Relaxed structures from a DFT study of these cases:
- a top Sc atom (originally bonded to 5 O) carrying 1 CF3COO (the surface has 1 H on its O atoms) on bare bixbyite Sc2O3(111)
- the reaction Sc* + CF3COOH(g) → Sc(CF3COO)* + H* (on O) at a top Sc atom (originally bonded to 5 O) on bare bixbyite Sc2O3(111)

They can include metastable forms and reference structures, such as a clean host or a free molecule. Learned potentials proposed many of the starting structures, and made any amorphous part.

A slab (C2F3HO74Sc48), relaxed in r2SCAN+rVV10 with the first 34 atoms held:
128
Lattice="13.8763 0 0 6.9381 12.0172 0 0 0 27.5" pbc="T T F"
O 6.898 2.085 6
O 8.621 4.931 6
O 5.295 5.001 6
O 10.243 1.831 6.31
O 3.403 2.231 6.31
O 7.169 7.955 6.31
O 14.059 1.939 6.417
O 8.526 10.889 6.417
O 19.044 11.206 6.417
O 15.714 4.765 6.463
O 10.146 8.044 6.463
O 15.769 11.226 6.463
Sc 6.938 4.006 6.726
Sc 1.949 0.896 6.787
Sc 12.126 1.24 6.786
Sc 6.74 9.881 6.786
Sc 5.207 1.409 6.898
Sc 10.053 3.804 6.898
Sc 5.555 6.804 6.898
Sc 8.414 1.132 7.011
Sc 13.979 3.92 7.026
Sc 3.711 4.165 7.011
Sc 8.689 6.721 7.011
Sc 10.282 9.968 7.026
Sc 17.368 10.146 7.026
O 13.538 6.071 7.293
Sc 15.597 6.64 7.262
Sc 11.828 7.207 7.261
O 15.726 8.689 7.293
O 12.365 9.275 7.293
Sc 14.204 10.188 7.261
O 12.027 3.328 7.557
O 18.856 8.752 7.557
O 10.745 11.954 7.557
O 6.602 0.082 7.747
O 10.508 5.677 7.737
O 3.707 6.259 7.735
O 5.378 3.077 8.002
O 8.524 3.107 8
O 6.922 5.827 7.999
O 12.223 0.869 8.786
O 1.588 0.998 8.782
O 7.015 10.146 8.79
O 14.22 3.936 9.03
O 10.17 9.76 9.038
O 17.239 10.345 9.046
O 8.823 0.714 9.211
O 3.164 4.017 9.191
O 8.843 7.279 9.202
O 15.411 6.777 9.281
O 12.034 7.3 9.278
O 14.167 9.961 9.274
Sc 12.389 2.892 9.562
Sc 13.553 5.865 9.58
Sc 15.875 8.813 9.636
Sc 19.045 9.295 9.579
Sc 12.181 9.358 9.584
Sc 10.176 11.863 9.55
Sc 3.472 6.005 9.777
Sc 10.403 6.004 9.781
Sc 13.898 12.01 9.789
Sc 20.802 12.012 9.803
Sc 10.647 0.152 10.014
Sc 1.772 2.736 9.985
Sc 8.636 2.653 9.968
Sc 4.936 3.209 9.962
Sc 7.259 6.148 9.965
Sc 8.421 9.119 10.009
O 6.638 2.029 10.307
O 8.779 4.721 10.285
O 5.404 5.237 10.288
O 11.977 4.741 10.366
O 17.642 7.997 10.37
O 11.984 11.297 10.369
O 3.577 1.67 10.521
O 10.643 2.262 10.525
O 6.593 8.09 10.531
O 13.829 1.888 10.746
O 19.248 11.024 10.796
O 8.6 11.147 10.78
O 13.902 6.181 11.552
O 12.307 8.919 11.562
O 15.383 8.976 11.602
O 17.112 5.739 11.818
O 10.31 6.342 11.824
O 14.19 11.88 11.858
O 10.083 0.069 11.993
O 1.973 3.271 11.993
O 8.784 8.687 12.014
Sc 6.626 1.815 12.324
O 8.443 2.75 12.257
O 5.106 3.315 12.283
Sc 8.978 4.809 12.304
Sc 5.227 5.368 12.307
O 7.277 5.95 12.27
Sc 3.444 1.883 12.531
Sc 12.118 5.276 12.548
Sc 17.104 7.839 12.516
Sc 6.818 8.105 12.548
Sc 12.322 10.924 12.461
Sc 10.538 2.051 12.55
Sc 15.274 5.194 12.663
Sc 13.889 7.926 12.737
Sc 10.764 8.206 12.657
Sc 15.719 10.712 12.745
Sc 14.092 2.151 12.756
Sc 8.679 10.78 12.782
Sc 18.879 11.155 12.907
O 12.326 1.212 13.019
O 1.783 0.813 13.136
O 5.027 0.776 13.089
O 10.66 3.981 13.106
O 5.097 7.232 13.102
O 17.466 9.725 13.109
O 13.656 4.075 13.248
O 6.769 10.083 13.169
O 10.578 10.185 13.244
O 15.502 7.006 13.549
O 12.205 7.085 13.542
O 13.835 9.889 13.704
H 13.797 9.996 14.66
O 15.87 11.66 14.682
O 18.105 11.659 14.974
C 16.934 11.737 15.361
C 16.69 12.014 16.865
F 9.223 1.229 17.011
F 15.815 11.133 17.373
F 17.806 11.956 17.585

A slab (C2F3HO74Sc48), relaxed in r2SCAN+rVV10 with the first 34 atoms held:
128
Lattice="13.8763 0 0 6.9381 12.0172 0 0 0 27.5" pbc="T T F"
O 6.898 2.085 6
O 8.621 4.931 6
O 5.295 5.001 6
O 10.243 1.831 6.31
O 3.403 2.231 6.31
O 7.169 7.955 6.31
O 14.059 1.939 6.417
O 8.526 10.889 6.417
O 19.044 11.206 6.417
O 15.714 4.765 6.463
O 10.146 8.044 6.463
O 15.769 11.226 6.463
Sc 6.938 4.006 6.726
Sc 1.949 0.896 6.787
Sc 12.126 1.24 6.786
Sc 6.74 9.881 6.786
Sc 5.207 1.409 6.898
Sc 10.053 3.804 6.898
Sc 5.555 6.804 6.898
Sc 8.414 1.132 7.011
Sc 13.979 3.92 7.026
Sc 3.711 4.165 7.011
Sc 8.689 6.721 7.011
Sc 10.282 9.968 7.026
Sc 17.368 10.146 7.026
O 13.538 6.071 7.293
Sc 15.597 6.64 7.262
Sc 11.828 7.207 7.261
O 15.726 8.689 7.293
O 12.365 9.275 7.293
Sc 14.204 10.188 7.261
O 12.027 3.328 7.557
O 18.856 8.752 7.557
O 10.745 11.954 7.557
O 6.601 0.082 7.747
O 10.508 5.677 7.737
O 3.707 6.259 7.735
O 5.378 3.077 8.002
O 8.524 3.107 8
O 6.922 5.827 7.999
O 12.223 0.869 8.786
O 1.588 0.998 8.782
O 7.015 10.146 8.79
O 14.22 3.936 9.03
O 10.17 9.76 9.038
O 17.239 10.345 9.046
O 8.823 0.714 9.211
O 3.164 4.017 9.191
O 8.843 7.279 9.202
O 15.411 6.777 9.281
O 12.034 7.3 9.278
O 14.167 9.961 9.274
Sc 12.389 2.892 9.562
Sc 13.553 5.865 9.58
Sc 15.875 8.813 9.636
Sc 19.045 9.295 9.579
Sc 12.181 9.358 9.584
Sc 10.176 11.863 9.55
Sc 3.472 6.005 9.777
Sc 10.403 6.004 9.781
Sc 13.898 12.01 9.789
Sc 20.802 12.012 9.803
Sc 10.647 0.152 10.014
Sc 1.772 2.736 9.986
Sc 8.636 2.653 9.968
Sc 4.936 3.209 9.963
Sc 7.259 6.148 9.964
Sc 8.421 9.119 10.009
O 6.638 2.029 10.307
O 8.78 4.721 10.285
O 5.404 5.237 10.288
O 11.977 4.741 10.366
O 17.642 7.997 10.37
O 11.984 11.297 10.369
O 3.576 1.67 10.521
O 10.643 2.263 10.525
O 6.593 8.09 10.531
O 13.829 1.888 10.746
O 19.248 11.024 10.796
O 8.6 11.147 10.78
O 13.902 6.181 11.552
O 12.307 8.919 11.563
O 15.383 8.976 11.602
O 17.112 5.739 11.818
O 10.31 6.342 11.824
O 14.19 11.88 11.858
O 10.083 0.069 11.992
O 1.973 3.271 11.993
O 8.785 8.687 12.014
Sc 6.626 1.815 12.325
O 8.443 2.75 12.257
O 5.106 3.315 12.283
Sc 8.978 4.809 12.304
Sc 5.227 5.368 12.307
O 7.277 5.95 12.27
Sc 3.444 1.882 12.531
Sc 12.118 5.277 12.548
Sc 17.103 7.839 12.516
Sc 6.818 8.105 12.548
Sc 12.322 10.924 12.461
Sc 10.538 2.051 12.55
Sc 15.274 5.194 12.663
Sc 13.889 7.926 12.737
Sc 10.764 8.206 12.657
Sc 15.719 10.712 12.745
Sc 14.092 2.151 12.756
Sc 8.679 10.78 12.782
Sc 18.878 11.155 12.907
O 12.326 1.212 13.019
O 1.783 0.813 13.136
O 5.027 0.776 13.09
O 10.661 3.981 13.106
O 5.097 7.232 13.102
O 17.465 9.725 13.11
O 13.656 4.075 13.248
O 6.769 10.083 13.169
O 10.578 10.185 13.244
O 15.502 7.006 13.549
O 12.206 7.085 13.542
O 13.835 9.89 13.705
H 13.796 9.996 14.66
O 15.87 11.667 14.679
O 18.105 11.66 14.973
C 16.934 11.751 15.358
C 9.756 0.053 16.853
F 9.328 1.328 16.966
F 15.745 11.276 17.37
F 17.794 11.938 17.588

A slab (C2F3HO74Sc48), relaxed in r2SCAN+rVV10 with the first 34 atoms held:
128
Lattice="13.8763 0 0 6.9381 12.0172 0 0 0 27.5" pbc="T T F"
O 6.898 2.085 6
O 8.621 4.931 6
O 5.295 5.001 6
O 10.243 1.831 6.31
O 3.403 2.231 6.31
O 7.169 7.955 6.31
O 14.059 1.939 6.417
O 8.526 10.889 6.417
O 19.044 11.206 6.417
O 15.714 4.765 6.463
O 10.146 8.044 6.463
O 15.769 11.226 6.463
Sc 6.938 4.006 6.726
Sc 1.949 0.896 6.787
Sc 12.126 1.24 6.786
Sc 6.74 9.881 6.786
Sc 5.207 1.409 6.898
Sc 10.053 3.804 6.898
Sc 5.555 6.804 6.898
Sc 8.414 1.132 7.011
Sc 13.979 3.92 7.026
Sc 3.711 4.165 7.011
Sc 8.689 6.721 7.011
Sc 10.282 9.968 7.026
Sc 17.368 10.146 7.026
O 13.538 6.071 7.293
Sc 15.597 6.64 7.262
Sc 11.828 7.207 7.261
O 15.726 8.689 7.293
O 12.365 9.275 7.293
Sc 14.204 10.188 7.261
O 12.027 3.328 7.557
O 18.856 8.752 7.557
O 10.745 11.954 7.557
O 6.596 0.078 7.745
O 10.51 5.68 7.737
O 3.706 6.262 7.739
O 5.374 3.078 8
O 8.525 3.108 7.999
O 6.921 5.827 7.998
O 12.236 0.869 8.781
O 1.59 0.998 8.782
O 7.021 10.143 8.787
O 14.215 3.937 9.032
O 10.175 9.76 9.039
O 17.241 10.341 9.038
O 8.814 0.71 9.201
O 3.16 4.021 9.195
O 8.844 7.282 9.2
O 15.411 6.779 9.281
O 12.037 7.304 9.281
O 14.171 9.961 9.275
Sc 12.365 2.885 9.577
Sc 13.552 5.861 9.579
Sc 15.885 8.813 9.608
Sc 19.051 9.294 9.577
Sc 12.184 9.358 9.586
Sc 10.177 11.865 9.55
Sc 6.956 0.001 9.782
Sc 3.471 6.006 9.781
Sc 10.403 6.006 9.782
Sc 20.803 12.011 9.802
Sc 10.649 0.164 9.997
Sc 1.764 2.737 9.984
Sc 8.65 2.652 9.977
Sc 4.932 3.21 9.961
Sc 7.262 6.145 9.961
Sc 8.424 9.12 10.005
O 6.626 2.024 10.302
O 8.785 4.728 10.277
O 5.402 5.24 10.289
O 11.976 4.744 10.37
O 17.64 8.005 10.381
O 11.983 11.297 10.377
O 3.572 1.671 10.522
O 10.627 2.243 10.537
O 6.598 8.088 10.531
O 13.823 1.885 10.746
O 19.26 11.01 10.792
O 8.605 11.145 10.781
O 13.903 6.185 11.554
O 12.322 8.927 11.575
O 15.388 8.99 11.587
O 17.112 5.745 11.827
O 10.316 6.343 11.829
O 14.185 11.886 11.865
O 17.023 12.013 11.928
O 1.964 3.272 11.992
O 8.793 8.688 12.013
O 8.414 2.772 12.221
Sc 6.615 1.829 12.319
O 5.096 3.32 12.282
Sc 8.982 4.798 12.298
Sc 5.228 5.371 12.307
O 7.277 5.949 12.27
Sc 3.431 1.886 12.53
Sc 12.107 5.26 12.547
Sc 17.108 7.841 12.535
Sc 6.832 8.097 12.543
Sc 12.32 10.935 12.465
Sc 10.459 1.987 12.667
Sc 15.27 5.19 12.663
Sc 13.882 7.918 12.737
Sc 10.767 8.205 12.656
Sc 15.712 10.674 12.654
Sc 14.069 2.142 12.753
Sc 8.679 10.779 12.781
Sc 18.88 11.143 12.898
O 12.313 1.182 13.012
O 1.771 0.812 13.135
O 5.017 0.781 13.092
O 10.657 3.961 13.094
O 5.098 7.244 13.098
O 13.653 4.072 13.25
O 17.41 9.739 13.195
O 6.769 10.076 13.161
O 10.583 10.184 13.251
O 15.5 7.011 13.546
O 12.212 7.09 13.548
O 13.903 9.929 13.734
O 9.598 0.991 14.446
H 13.794 9.928 14.691
O 18.205 11.61 15.039
C 10.244 0.246 15.248
F 15.378 11.351 16.45
C 9.556 0.091 16.625
F 9.165 1.268 17.125
F 17.26 11.502 17.523
